Relaxed structures from a DFT study of one Zr atom on free-standing pristine monolayer GaS

They can include metastable forms and reference structures, such as a clean host or a free molecule. Learned potentials proposed many of the starting structures, and made any amorphous part.

A slab (Ga32S32Zr, net moment 2 μB), relaxed in r2SCAN+rVV10:
65
Lattice="14.3082 0 0 -7.1541 12.3913 0 0 0 19" pbc="T T F"
S 1.76 1.41 6.929
S -3.364 10.17 7.205
S 6.884 10.171 7.205
S -1.792 7.197 7.341
S 5.312 7.197 7.341
S 5.311 1.04 7.411
S 8.914 1.031 7.372
S 12.516 1.04 7.41
S 7.116 4.126 7.373
S 10.711 4.126 7.373
S -0.048 4.196 7.374
S 3.567 4.197 7.373
S 8.913 7.206 7.406
S 1.759 7.261 7.381
S 0.005 10.338 7.378
S 3.514 10.338 7.378
Zr -5.394 11.434 7.811
Ga 0.038 2.097 8.392
Ga 3.482 2.098 8.391
Ga 7.132 2.072 8.45
Ga 10.696 2.072 8.45
Ga 1.759 5.2 8.437
Ga -0.047 8.263 8.445
Ga 3.565 8.263 8.445
Ga 8.913 5.128 8.455
Ga -1.824 5.184 8.458
Ga 5.343 5.184 8.458
Ga -3.587 8.203 8.478
Ga 7.106 8.204 8.479
Ga -1.79 11.345 8.452
Ga 5.309 11.346 8.452
Ga 1.76 11.365 8.472
Ga 1.759 0.265 10.055
Ga -5.395 10.166 10.269
Ga 7.129 2.053 10.884
Ga 10.698 2.054 10.884
Ga -0.042 2.205 10.905
Ga 3.561 2.204 10.904
Ga 8.913 5.106 10.893
Ga -1.837 5.19 10.894
Ga 1.759 5.228 10.878
Ga 5.356 5.19 10.894
Ga -3.554 8.173 10.925
Ga 7.072 8.173 10.925
Ga -0.047 8.276 10.892
Ga 3.565 8.276 10.892
Ga -1.888 11.31 10.874
Ga 5.407 11.309 10.874
Ga 1.76 11.361 10.904
S 5.295 1.03 11.893
S 12.532 1.03 11.893
S -3.644 10.258 11.926
S 7.163 10.258 11.926
S 8.914 1.032 11.977
S 7.113 4.104 11.973
S 10.714 4.104 11.973
S -0.036 4.221 11.983
S 3.555 4.221 11.982
S -1.775 7.199 12.031
S 5.293 7.199 12.03
S 8.913 7.153 11.959
S 1.759 7.276 11.961
S -0.052 10.344 11.957
S 3.571 10.344 11.957
S 1.76 1.227 12.071
